Relaxed structures from a DFT study of the reaction B2H6(g) → BH3* + BH3(g) (dissociative adsorption) at two neighbouring atoms of a step's edge (bare Si and bare Si) on otherwise H-covered Si(001)-2×1 with unrebonded SB steps

They can include metastable forms and reference structures, such as a clean host or a free molecule. Learned potentials proposed many of the starting structures, and made any amorphous part.

A slab (B2H104Si204, net moment 2 μB), relaxed in r2SCAN+rVV10 with the first 128 atoms held:
310
Lattice="15.3748 0 0 0 30.7495 0 0 0 27.5" pbc="T T F"
H 1.922 0.789 6
H 5.766 0.789 6
H 9.609 0.789 6
H 13.453 0.789 6
H 1.922 3.055 6
H 5.766 3.055 6
H 9.609 3.055 6
H 13.453 3.055 6
H 1.922 4.633 6
H 5.766 4.633 6
H 9.609 4.633 6
H 13.453 4.633 6
H 1.922 6.899 6
H 5.766 6.899 6
H 9.609 6.899 6
H 13.453 6.899 6
H 1.922 8.476 6
H 5.766 8.476 6
H 9.609 8.476 6
H 13.453 8.476 6
H 1.922 10.742 6
H 5.766 10.742 6
H 9.609 10.742 6
H 13.453 10.742 6
H 1.922 12.32 6
H 5.766 12.32 6
H 9.609 12.32 6
H 13.453 12.32 6
H 1.922 14.586 6
H 5.766 14.586 6
H 9.609 14.586 6
H 13.453 14.586 6
H 1.922 16.164 6
H 5.766 16.164 6
H 9.609 16.164 6
H 13.453 16.164 6
H 1.922 18.43 6
H 5.766 18.43 6
H 9.609 18.43 6
H 13.453 18.43 6
H 1.922 20.007 6
H 5.766 20.007 6
H 9.609 20.007 6
H 13.453 20.007 6
H 1.922 22.273 6
H 5.766 22.273 6
H 9.609 22.273 6
H 13.453 22.273 6
H 1.922 23.851 6
H 5.766 23.851 6
H 9.609 23.851 6
H 13.453 23.851 6
H 1.922 26.117 6
H 5.766 26.117 6
H 9.609 26.117 6
H 13.453 26.117 6
H 1.922 27.695 6
H 5.766 27.695 6
H 9.609 27.695 6
H 13.453 27.695 6
H 1.922 29.961 6
H 5.766 29.961 6
H 9.609 29.961 6
H 13.453 29.961 6
Si 1.922 1.922 6.968
Si 5.766 1.922 6.968
Si 9.609 1.922 6.968
Si 13.453 1.922 6.968
Si 1.922 5.766 6.968
Si 5.766 5.766 6.968
Si 9.609 5.766 6.968
Si 13.453 5.766 6.968
Si 1.922 9.609 6.968
Si 5.766 9.609 6.968
Si 9.609 9.609 6.968
Si 13.453 9.609 6.968
Si 1.922 13.453 6.968
Si 5.766 13.453 6.968
Si 9.609 13.453 6.968
Si 13.453 13.453 6.968
Si 1.922 17.297 6.968
Si 5.766 17.297 6.968
Si 9.609 17.297 6.968
Si 13.453 17.297 6.968
Si 1.922 21.14 6.968
Si 5.766 21.14 6.968
Si 9.609 21.14 6.968
Si 13.453 21.14 6.968
Si 1.922 24.984 6.968
Si 5.766 24.984 6.968
Si 9.609 24.984 6.968
Si 13.453 24.984 6.968
Si 1.922 28.828 6.968
Si 5.766 28.828 6.968
Si 9.609 28.828 6.968
Si 13.453 28.828 6.968
Si 0 1.922 8.327
Si 3.844 1.922 8.327
Si 7.687 1.922 8.327
Si 11.531 1.922 8.327
Si 0 5.766 8.327
Si 3.844 5.766 8.327
Si 7.687 5.766 8.327
Si 11.531 5.766 8.327
Si 0 9.609 8.327
Si 3.844 9.609 8.327
Si 7.687 9.609 8.327
Si 11.531 9.609 8.327
Si 0 13.453 8.327
Si 3.844 13.453 8.327
Si 7.687 13.453 8.327
Si 11.531 13.453 8.327
Si 0 17.297 8.327
Si 3.844 17.297 8.327
Si 7.687 17.297 8.327
Si 11.531 17.297 8.327
Si 0 21.14 8.327
Si 3.844 21.14 8.327
Si 7.687 21.14 8.327
Si 11.531 21.14 8.327
Si 0 24.984 8.327
Si 3.844 24.984 8.327
Si 7.687 24.984 8.327
Si 11.531 24.984 8.327
Si 0 28.828 8.327
Si 3.844 28.828 8.327
Si 7.687 28.828 8.327
Si 11.531 28.828 8.327
Si 0 0.002 9.624
Si 3.844 0.002 9.624
Si 7.687 0.002 9.624
Si 11.531 0.002 9.624
Si 0 7.686 9.624
Si 3.843 7.686 9.624
Si 7.688 7.686 9.625
Si 11.53 7.686 9.625
Si 0 3.844 9.746
Si 3.843 3.844 9.746
Si 7.688 3.844 9.746
Si 11.53 3.844 9.746
Si 3.86 11.514 9.714
Si 7.671 11.514 9.714
Si 11.547 11.514 9.714
Si 15.358 11.514 9.714
Si 3.861 15.372 9.685
Si 7.663 15.371 9.686
Si 11.555 15.371 9.686
Si 15.358 15.373 9.683
Si 3.879 19.218 9.683
Si 7.654 19.217 9.684
Si 11.565 19.217 9.684
Si 15.341 19.218 9.683
Si 3.864 23.065 9.687
Si 7.667 23.065 9.686
Si 11.551 23.065 9.686
Si 15.355 23.065 9.686
Si 3.861 26.923 9.714
Si 7.67 26.923 9.714
Si 11.548 26.923 9.714
Si 15.358 26.923 9.714
Si 1.922 0.021 10.932
Si 5.766 0.006 10.932
Si 9.609 0.021 10.932
Si 13.453 0.006 10.932
Si 1.922 7.666 10.932
Si 5.765 7.68 10.932
Si 9.609 7.668 10.935
Si 13.453 7.681 10.933
Si 1.922 15.328 10.995
Si 9.609 15.326 10.986
Si 1.922 19.218 10.954
Si 9.609 19.213 10.958
Si 1.922 23.109 10.995
Si 9.609 23.108 10.994
Si 1.922 11.443 11.053
Si 9.609 11.439 11.05
Si 5.766 11.514 11.139
Si 13.453 11.515 11.137
Si 5.763 15.385 11.1
Si 13.458 15.386 11.097
Si 5.767 19.215 11.128
Si 13.453 19.216 11.127
Si 5.766 23.05 11.1
Si 13.453 23.051 11.1
Si 5.765 26.919 11.14
Si 13.453 26.919 11.14
Si 1.922 26.994 11.052
Si 9.609 26.993 11.052
Si 1.922 3.844 11.153
Si 5.766 3.844 11.152
Si 9.609 3.845 11.155
Si 13.452 3.844 11.152
Si 1.922 13.382 12.335
Si 9.608 13.373 12.336
Si 1.922 17.286 12.269
Si 9.61 17.276 12.272
Si 1.922 21.15 12.268
Si 9.609 21.148 12.268
Si 1.922 25.054 12.334
Si 9.609 25.054 12.333
Si 1.922 1.831 12.416
Si 5.766 1.825 12.411
Si 9.609 1.831 12.416
Si 13.453 1.826 12.411
Si 1.922 5.856 12.416
Si 5.766 5.862 12.412
Si 9.609 5.858 12.419
Si 13.453 5.863 12.412
Si 1.922 9.487 12.399
Si 5.764 9.501 12.406
Si 9.608 9.489 12.402
Si 13.454 9.503 12.407
Si 1.922 28.949 12.399
Si 5.766 28.934 12.407
Si 9.609 28.949 12.399
Si 13.453 28.935 12.407
Si 5.759 13.474 12.497
Si 13.462 13.477 12.491
Si 5.767 17.29 12.527
Si 13.454 17.29 12.525
Si 5.766 21.141 12.522
Si 13.454 21.142 12.522
Si 5.765 24.955 12.496
Si 13.453 24.955 12.496
Si -0.001 1.21 13.629
Si 3.845 1.21 13.628
Si 7.687 1.21 13.629
Si 11.532 1.21 13.629
Si -0.001 6.477 13.629
Si 3.844 6.477 13.629
Si 7.685 6.481 13.63
Si 11.532 6.482 13.63
Si 0.001 8.889 13.624
Si 3.843 8.889 13.624
Si 7.685 8.894 13.626
Si 11.531 8.896 13.625
Si 0 29.548 13.624
Si 3.843 29.548 13.624
Si 7.688 29.548 13.624
Si 11.531 29.548 13.624
Si 7.756 13.529 13.732
Si 11.465 13.529 13.723
Si 0.073 13.478 13.773
Si 3.769 13.478 13.773
Si 0.112 17.297 13.763
Si 3.733 17.296 13.764
Si 7.801 17.297 13.767
Si 11.421 17.3 13.765
Si 0.111 21.139 13.762
Si 3.733 21.138 13.762
Si 7.799 21.141 13.761
Si 11.421 21.143 13.76
Si 0.071 24.957 13.769
Si 3.773 24.956 13.769
Si 7.758 24.958 13.768
Si 11.46 24.959 13.768
H 0.086 12.261 14.643
H 3.751 12.26 14.643
H 0.087 26.174 14.64
H 3.757 26.173 14.64
H 7.775 26.176 14.638
H 11.443 26.177 14.637
H 3.847 1.738 15.025
H 7.684 1.738 15.025
H 11.534 1.738 15.025
H 15.372 1.738 15.025
H 3.846 5.949 15.025
H 15.372 5.949 15.026
H 7.682 5.953 15.027
H 11.536 5.953 15.027
H 0.012 9.418 15.019
H 3.836 9.419 15.019
H 7.686 9.426 15.021
H 11.529 9.427 15.02
Si 0.716 15.386 14.999
Si 3.127 15.387 15
Si 8.409 15.38 15.006
Si 10.815 15.382 14.998
Si 0.718 19.218 14.98
Si 3.126 19.218 14.98
Si 8.408 19.222 14.982
Si 10.814 19.224 14.981
Si 0.716 23.049 14.996
Si 3.128 23.049 14.996
Si 8.404 23.051 14.996
Si 10.815 23.052 14.996
H 0.008 29.018 15.019
H 3.836 29.018 15.019
H 7.695 29.018 15.019
H 11.523 29.018 15.019
H 9.526 11.482 15.597
H 0.177 15.404 16.391
H 3.664 15.405 16.392
H 7.869 15.399 16.398
H 11.357 15.392 16.39
H 0.182 19.219 16.373
H 3.662 19.219 16.374
H 7.87 19.222 16.375
H 11.352 19.224 16.373
H 0.18 23.031 16.389
H 3.664 23.031 16.389
H 7.868 23.031 16.389
H 11.352 23.032 16.389
B 9.587 11.71 16.764
H 12.132 11.694 16.818
H 10.385 12.736 16.959
H 10.362 10.813 17.332
H 8.61 11.855 17.426
B 11.171 11.835 17.506
H 11.258 12.062 18.669

A slab (BH101Si204), relaxed in r2SCAN+rVV10 with the first 128 atoms held:
306
Lattice="15.3748 0 0 0 30.7495 0 0 0 27.5" pbc="T T F"
H 1.922 0.789 6
H 5.766 0.789 6
H 9.609 0.789 6
H 13.453 0.789 6
H 1.922 3.055 6
H 5.766 3.055 6
H 9.609 3.055 6
H 13.453 3.055 6
H 1.922 4.633 6
H 5.766 4.633 6
H 9.609 4.633 6
H 13.453 4.633 6
H 1.922 6.899 6
H 5.766 6.899 6
H 9.609 6.899 6
H 13.453 6.899 6
H 1.922 8.476 6
H 5.766 8.476 6
H 9.609 8.476 6
H 13.453 8.476 6
H 1.922 10.742 6
H 5.766 10.742 6
H 9.609 10.742 6
H 13.453 10.742 6
H 1.922 12.32 6
H 5.766 12.32 6
H 9.609 12.32 6
H 13.453 12.32 6
H 1.922 14.586 6
H 5.766 14.586 6
H 9.609 14.586 6
H 13.453 14.586 6
H 1.922 16.164 6
H 5.766 16.164 6
H 9.609 16.164 6
H 13.453 16.164 6
H 1.922 18.43 6
H 5.766 18.43 6
H 9.609 18.43 6
H 13.453 18.43 6
H 1.922 20.007 6
H 5.766 20.007 6
H 9.609 20.007 6
H 13.453 20.007 6
H 1.922 22.273 6
H 5.766 22.273 6
H 9.609 22.273 6
H 13.453 22.273 6
H 1.922 23.851 6
H 5.766 23.851 6
H 9.609 23.851 6
H 13.453 23.851 6
H 1.922 26.117 6
H 5.766 26.117 6
H 9.609 26.117 6
H 13.453 26.117 6
H 1.922 27.695 6
H 5.766 27.695 6
H 9.609 27.695 6
H 13.453 27.695 6
H 1.922 29.961 6
H 5.766 29.961 6
H 9.609 29.961 6
H 13.453 29.961 6
Si 1.922 1.922 6.968
Si 5.766 1.922 6.968
Si 9.609 1.922 6.968
Si 13.453 1.922 6.968
Si 1.922 5.766 6.968
Si 5.766 5.766 6.968
Si 9.609 5.766 6.968
Si 13.453 5.766 6.968
Si 1.922 9.609 6.968
Si 5.766 9.609 6.968
Si 9.609 9.609 6.968
Si 13.453 9.609 6.968
Si 1.922 13.453 6.968
Si 5.766 13.453 6.968
Si 9.609 13.453 6.968
Si 13.453 13.453 6.968
Si 1.922 17.297 6.968
Si 5.766 17.297 6.968
Si 9.609 17.297 6.968
Si 13.453 17.297 6.968
Si 1.922 21.14 6.968
Si 5.766 21.14 6.968
Si 9.609 21.14 6.968
Si 13.453 21.14 6.968
Si 1.922 24.984 6.968
Si 5.766 24.984 6.968
Si 9.609 24.984 6.968
Si 13.453 24.984 6.968
Si 1.922 28.828 6.968
Si 5.766 28.828 6.968
Si 9.609 28.828 6.968
Si 13.453 28.828 6.968
Si 0 1.922 8.327
Si 3.844 1.922 8.327
Si 7.687 1.922 8.327
Si 11.531 1.922 8.327
Si 0 5.766 8.327
Si 3.844 5.766 8.327
Si 7.687 5.766 8.327
Si 11.531 5.766 8.327
Si 0 9.609 8.327
Si 3.844 9.609 8.327
Si 7.687 9.609 8.327
Si 11.531 9.609 8.327
Si 0 13.453 8.327
Si 3.844 13.453 8.327
Si 7.687 13.453 8.327
Si 11.531 13.453 8.327
Si 0 17.297 8.327
Si 3.844 17.297 8.327
Si 7.687 17.297 8.327
Si 11.531 17.297 8.327
Si 0 21.14 8.327
Si 3.844 21.14 8.327
Si 7.687 21.14 8.327
Si 11.531 21.14 8.327
Si 0 24.984 8.327
Si 3.844 24.984 8.327
Si 7.687 24.984 8.327
Si 11.531 24.984 8.327
Si 0 28.828 8.327
Si 3.844 28.828 8.327
Si 7.687 28.828 8.327
Si 11.531 28.828 8.327
Si 0 0.002 9.624
Si 3.843 0.002 9.625
Si 7.687 0.002 9.624
Si 11.531 0.001 9.624
Si 3.838 7.686 9.625
Si 7.687 7.685 9.624
Si 11.534 7.685 9.626
Si 15.367 7.687 9.626
Si 0.002 3.841 9.741
Si 3.841 3.844 9.746
Si 7.683 3.841 9.741
Si 11.53 3.842 9.744
Si 3.849 11.513 9.714
Si 7.682 11.515 9.715
Si 11.56 11.511 9.72
Si 15.341 11.513 9.727
Si 3.853 15.368 9.685
Si 7.683 15.366 9.69
Si 11.571 15.367 9.692
Si 15.357 15.375 9.68
Si 3.872 19.219 9.68
Si 7.653 19.219 9.681
Si 11.573 19.22 9.679
Si 15.341 19.22 9.68
Si 3.862 23.066 9.686
Si 7.667 23.066 9.686
Si 11.552 23.066 9.686
Si 15.354 23.066 9.685
Si 3.86 26.924 9.714
Si 7.67 26.924 9.714
Si 11.548 26.924 9.714
Si 15.358 26.924 9.714
Si 1.921 0.022 10.932
Si 5.765 0.007 10.932
Si 9.609 0.019 10.932
Si 13.453 0.006 10.932
Si 1.915 7.668 10.932
Si 5.762 7.677 10.927
Si 9.609 7.66 10.928
Si 13.451 7.693 10.944
Si 9.613 19.23 10.942
Si 1.919 15.328 11
Si 9.618 15.329 11.014
Si 1.919 19.22 10.955
Si 1.921 23.112 10.994
Si 9.609 23.115 10.992
Si 9.602 3.835 11.144
Si 13.457 3.84 11.143
Si 1.913 11.443 11.059
Si 9.619 11.424 11.053
Si 5.767 11.492 11.121
Si 5.775 15.411 11.088
Si 13.47 15.385 11.104
Si 5.761 19.228 11.118
Si 13.457 19.224 11.126
Si 5.764 23.055 11.098
Si 13.454 23.056 11.099
Si 5.765 26.922 11.139
Si 13.453 26.922 11.139
Si 1.921 26.996 11.052
Si 9.609 26.997 11.05
Si 1.92 3.846 11.153
Si 5.764 3.844 11.151
Si 13.444 11.532 11.18
Si 1.908 13.384 12.341
Si 1.917 17.289 12.269
Si 9.628 17.303 12.259
Si 1.92 21.153 12.268
Si 9.612 21.157 12.266
Si 1.921 25.057 12.334
Si 9.609 25.059 12.332
Si 1.921 1.832 12.416
Si 5.765 1.826 12.411
Si 9.608 1.829 12.414
Si 13.453 1.826 12.408
Si 9.6 5.841 12.4
Si 1.915 5.858 12.416
Si 5.762 5.863 12.412
Si 13.455 5.853 12.397
Si 1.907 9.485 12.405
Si 5.76 9.491 12.41
Si 9.625 9.468 12.409
Si 13.43 9.502 12.444
Si 9.763 13.332 12.384
Si 5.765 28.936 12.408
Si 9.609 28.949 12.4
Si 13.453 28.936 12.408
Si 1.921 28.951 12.399
Si 5.722 13.456 12.474
Si 13.417 13.515 12.525
Si 5.754 17.309 12.522
Si 13.456 17.301 12.517
Si 5.762 21.148 12.522
Si 13.455 21.15 12.52
Si 5.763 24.959 12.494
Si 13.453 24.961 12.495
Si 7.803 13.82 13.47
Si 3.843 1.211 13.628
Si 7.686 1.209 13.628
Si 11.532 1.212 13.626
Si 15.373 1.211 13.628
Si 11.526 6.434 13.604
Si 3.839 6.477 13.627
Si 7.687 6.478 13.623
Si 15.366 6.476 13.629
Si 3.833 8.888 13.623
Si 7.691 8.893 13.619
Si 15.363 8.889 13.64
Si 0 29.549 13.624
Si 3.842 29.549 13.624
Si 7.687 29.547 13.624
Si 11.531 29.55 13.624
Si 11.521 8.832 13.655
Si 7.801 17.347 13.722
Si 0.053 13.476 13.774
Si 3.753 13.495 13.787
Si 0.109 17.296 13.766
Si 3.725 17.305 13.766
Si 11.426 17.323 13.761
Si 0.111 21.142 13.762
Si 3.73 21.145 13.762
Si 7.798 21.153 13.754
Si 11.422 21.161 13.759
Si 0.07 24.96 13.768
Si 3.771 24.961 13.768
Si 7.757 24.963 13.765
Si 11.46 24.971 13.767
Si 11.535 13.392 13.957
H 0.102 12.259 14.639
H 3.771 12.269 14.643
H 0.088 26.178 14.639
H 3.756 26.179 14.638
H 7.773 26.179 14.638
H 11.442 26.195 14.629
H 12.727 11.204 14.797
H 3.846 1.738 15.025
H 7.685 1.737 15.025
H 11.534 1.74 15.023
H 15.37 1.738 15.024
H 3.845 5.949 15.024
H 11.525 5.883 14.992
H 15.367 5.935 15.02
H 7.685 5.954 15.021
H 0.018 9.411 15.036
H 3.836 9.42 15.018
H 7.69 9.43 15.012
Si 0.706 15.381 15.001
Si 3.118 15.404 15.011
Si 10.856 15.405 14.981
Si 8.456 15.452 14.991
Si 0.716 19.22 14.98
Si 3.123 19.227 14.982
Si 8.418 19.244 14.984
Si 10.822 19.242 14.975
Si 0.715 23.053 14.997
Si 3.126 23.055 14.997
Si 8.405 23.059 14.996
Si 10.815 23.068 14.996
H 0.008 29.017 15.019
H 3.835 29.018 15.019
H 7.694 29.016 15.019
H 11.523 29.02 15.019
H 11.456 9.243 15.077
B 12.007 12.015 15.344
H 11.034 11.554 15.894
H 12.665 12.762 16.053
H 7.745 15.378 16.298
H 0.181 15.417 16.397
H 3.669 15.42 16.398
H 11.317 15.498 16.398
H 0.182 19.224 16.374
H 3.664 19.224 16.373
H 7.863 19.219 16.369
H 11.354 19.233 16.37
H 0.179 23.033 16.389
H 3.664 23.033 16.389
H 7.864 23.033 16.387
H 11.351 23.039 16.389

A slab (BH101Si204), relaxed in r2SCAN+rVV10 with the first 128 atoms held:
306
Lattice="15.3748 0 0 0 30.7495 0 0 0 27.5" pbc="T T F"
H 1.922 0.789 6
H 5.766 0.789 6
H 9.609 0.789 6
H 13.453 0.789 6
H 1.922 3.055 6
H 5.766 3.055 6
H 9.609 3.055 6
H 13.453 3.055 6
H 1.922 4.633 6
H 5.766 4.633 6
H 9.609 4.633 6
H 13.453 4.633 6
H 1.922 6.899 6
H 5.766 6.899 6
H 9.609 6.899 6
H 13.453 6.899 6
H 1.922 8.476 6
H 5.766 8.476 6
H 9.609 8.476 6
H 13.453 8.476 6
H 1.922 10.742 6
H 5.766 10.742 6
H 9.609 10.742 6
H 13.453 10.742 6
H 1.922 12.32 6
H 5.766 12.32 6
H 9.609 12.32 6
H 13.453 12.32 6
H 1.922 14.586 6
H 5.766 14.586 6
H 9.609 14.586 6
H 13.453 14.586 6
H 1.922 16.164 6
H 5.766 16.164 6
H 9.609 16.164 6
H 13.453 16.164 6
H 1.922 18.43 6
H 5.766 18.43 6
H 9.609 18.43 6
H 13.453 18.43 6
H 1.922 20.007 6
H 5.766 20.007 6
H 9.609 20.007 6
H 13.453 20.007 6
H 1.922 22.273 6
H 5.766 22.273 6
H 9.609 22.273 6
H 13.453 22.273 6
H 1.922 23.851 6
H 5.766 23.851 6
H 9.609 23.851 6
H 13.453 23.851 6
H 1.922 26.117 6
H 5.766 26.117 6
H 9.609 26.117 6
H 13.453 26.117 6
H 1.922 27.695 6
H 5.766 27.695 6
H 9.609 27.695 6
H 13.453 27.695 6
H 1.922 29.961 6
H 5.766 29.961 6
H 9.609 29.961 6
H 13.453 29.961 6
Si 1.922 1.922 6.968
Si 5.766 1.922 6.968
Si 9.609 1.922 6.968
Si 13.453 1.922 6.968
Si 1.922 5.766 6.968
Si 5.766 5.766 6.968
Si 9.609 5.766 6.968
Si 13.453 5.766 6.968
Si 1.922 9.609 6.968
Si 5.766 9.609 6.968
Si 9.609 9.609 6.968
Si 13.453 9.609 6.968
Si 1.922 13.453 6.968
Si 5.766 13.453 6.968
Si 9.609 13.453 6.968
Si 13.453 13.453 6.968
Si 1.922 17.297 6.968
Si 5.766 17.297 6.968
Si 9.609 17.297 6.968
Si 13.453 17.297 6.968
Si 1.922 21.14 6.968
Si 5.766 21.14 6.968
Si 9.609 21.14 6.968
Si 13.453 21.14 6.968
Si 1.922 24.984 6.968
Si 5.766 24.984 6.968
Si 9.609 24.984 6.968
Si 13.453 24.984 6.968
Si 1.922 28.828 6.968
Si 5.766 28.828 6.968
Si 9.609 28.828 6.968
Si 13.453 28.828 6.968
Si 0 1.922 8.327
Si 3.844 1.922 8.327
Si 7.687 1.922 8.327
Si 11.531 1.922 8.327
Si 0 5.766 8.327
Si 3.844 5.766 8.327
Si 7.687 5.766 8.327
Si 11.531 5.766 8.327
Si 0 9.609 8.327
Si 3.844 9.609 8.327
Si 7.687 9.609 8.327
Si 11.531 9.609 8.327
Si 0 13.453 8.327
Si 3.844 13.453 8.327
Si 7.687 13.453 8.327
Si 11.531 13.453 8.327
Si 0 17.297 8.327
Si 3.844 17.297 8.327
Si 7.687 17.297 8.327
Si 11.531 17.297 8.327
Si 0 21.14 8.327
Si 3.844 21.14 8.327
Si 7.687 21.14 8.327
Si 11.531 21.14 8.327
Si 0 24.984 8.327
Si 3.844 24.984 8.327
Si 7.687 24.984 8.327
Si 11.531 24.984 8.327
Si 0 28.828 8.327
Si 3.844 28.828 8.327
Si 7.687 28.828 8.327
Si 11.531 28.828 8.327
Si 0.001 0.002 9.625
Si 3.844 0.002 9.624
Si 7.688 0.001 9.624
Si 11.531 0.002 9.624
Si 0.006 7.686 9.625
Si 3.851 7.687 9.626
Si 7.684 7.685 9.626
Si 11.532 7.685 9.624
Si 0.002 3.844 9.746
Si 3.842 3.842 9.742
Si 7.689 3.842 9.744
Si 11.535 3.841 9.742
Si 3.877 11.513 9.727
Si 7.658 11.511 9.719
Si 11.537 11.515 9.715
Si 15.37 11.513 9.714
Si 3.861 15.375 9.68
Si 7.649 15.367 9.692
Si 11.536 15.366 9.691
Si 15.366 15.368 9.685
Si 3.878 19.22 9.681
Si 7.646 19.22 9.679
Si 11.566 19.219 9.681
Si 15.346 19.219 9.68
Si 3.864 23.066 9.685
Si 7.666 23.066 9.686
Si 11.552 23.066 9.686
Si 15.356 23.066 9.686
Si 3.861 26.924 9.714
Si 7.67 26.924 9.714
Si 11.549 26.924 9.714
Si 15.359 26.924 9.714
Si 1.922 0.022 10.932
Si 5.766 0.006 10.932
Si 9.61 0.019 10.932
Si 13.453 0.007 10.932
Si 1.929 7.669 10.932
Si 5.768 7.693 10.944
Si 9.61 7.66 10.927
Si 13.456 7.677 10.927
Si 9.605 19.23 10.942
Si 1.925 15.328 10.999
Si 9.601 15.327 11.016
Si 1.924 19.22 10.955
Si 1.923 23.112 10.994
Si 9.609 23.114 10.992
Si 5.762 3.84 11.144
Si 9.617 3.835 11.144
Si 1.93 11.443 11.059
Si 9.6 11.424 11.052
Si 13.451 11.492 11.121
Si 5.749 15.385 11.103
Si 13.444 15.411 11.087
Si 5.762 19.224 11.126
Si 13.457 19.228 11.118
Si 5.765 23.056 11.099
Si 13.454 23.055 11.098
Si 5.765 26.922 11.139
Si 13.454 26.922 11.139
Si 1.922 26.996 11.052
Si 9.61 26.997 11.05
Si 1.924 3.846 11.153
Si 13.454 3.844 11.151
Si 5.774 11.532 11.179
Si 1.935 13.385 12.34
Si 1.926 17.289 12.269
Si 9.591 17.303 12.26
Si 1.923 21.153 12.268
Si 9.607 21.157 12.265
Si 1.923 25.057 12.333
Si 9.61 25.059 12.332
Si 1.923 1.833 12.416
Si 5.765 1.826 12.408
Si 9.611 1.829 12.414
Si 13.454 1.826 12.411
Si 9.618 5.842 12.401
Si 1.929 5.858 12.416
Si 5.764 5.854 12.398
Si 13.457 5.863 12.412
Si 1.937 9.485 12.405
Si 5.788 9.503 12.444
Si 9.595 9.468 12.407
Si 13.459 9.491 12.41
Si 9.454 13.328 12.386
Si 5.766 28.936 12.408
Si 9.609 28.949 12.4
Si 13.454 28.936 12.408
Si 1.922 28.951 12.399
Si 5.8 13.514 12.523
Si 13.496 13.456 12.473
Si 5.763 17.301 12.517
Si 13.464 17.308 12.522
Si 5.764 21.15 12.52
Si 13.457 21.148 12.522
Si 5.766 24.961 12.495
Si 13.455 24.959 12.495
Si 11.415 13.819 13.469
Si 0 1.211 13.628
Si 3.846 1.211 13.628
Si 7.687 1.212 13.626
Si 11.532 1.209 13.628
Si 7.693 6.437 13.605
Si 0.005 6.477 13.627
Si 3.853 6.476 13.629
Si 11.531 6.479 13.623
Si 0.011 8.888 13.623
Si 3.856 8.89 13.64
Si 11.528 8.894 13.619
Si 0.001 29.549 13.624
Si 3.844 29.549 13.624
Si 7.688 29.55 13.624
Si 11.531 29.548 13.624
Si 7.698 8.836 13.655
Si 11.417 17.347 13.723
Si 0.09 13.496 13.787
Si 3.79 13.475 13.774
Si 0.119 17.304 13.766
Si 3.735 17.296 13.766
Si 7.793 17.322 13.762
Si 0.114 21.145 13.762
Si 3.733 21.142 13.762
Si 7.796 21.16 13.759
Si 11.421 21.153 13.754
Si 0.072 24.961 13.768
Si 3.773 24.96 13.768
Si 7.759 24.971 13.767
Si 11.462 24.963 13.765
Si 7.679 13.391 13.958
H 0.072 12.269 14.643
H 3.738 12.257 14.636
H 0.088 26.179 14.638
H 3.756 26.178 14.639
H 7.777 26.194 14.629
H 11.445 26.179 14.637
H 6.483 11.197 14.796
H 3.848 1.738 15.024
H 7.685 1.74 15.023
H 11.534 1.737 15.025
H 15.372 1.738 15.025
H -0.001 5.95 15.024
H 3.852 5.935 15.021
H 7.694 5.886 14.994
H 11.534 5.955 15.021
H 0.007 9.42 15.018
H 3.826 9.411 15.036
H 11.527 9.43 15.012
Si 0.726 15.404 15.012
Si 3.138 15.38 15.001
Si 8.362 15.404 14.981
Si 10.762 15.452 14.99
Si 0.721 19.227 14.982
Si 3.128 19.22 14.98
Si 8.396 19.242 14.975
Si 10.801 19.244 14.984
Si 0.717 23.055 14.997
Si 3.129 23.053 14.997
Si 8.403 23.067 14.996
Si 10.814 23.06 14.996
H 0.008 29.018 15.019
H 3.836 29.018 15.019
H 7.695 29.02 15.019
H 11.524 29.016 15.019
H 7.766 9.253 15.074
B 7.173 12.03 15.348
H 8.125 11.597 15.953
H 6.476 12.791 16.004
H 11.473 15.376 16.297
H 0.175 15.42 16.398
H 3.663 15.417 16.397
H 7.902 15.497 16.398
H 0.18 19.224 16.373
H 3.662 19.224 16.374
H 7.865 19.234 16.37
H 11.355 19.22 16.37
H 0.18 23.033 16.389
H 3.664 23.033 16.389
H 7.868 23.039 16.389
H 11.354 23.033 16.387
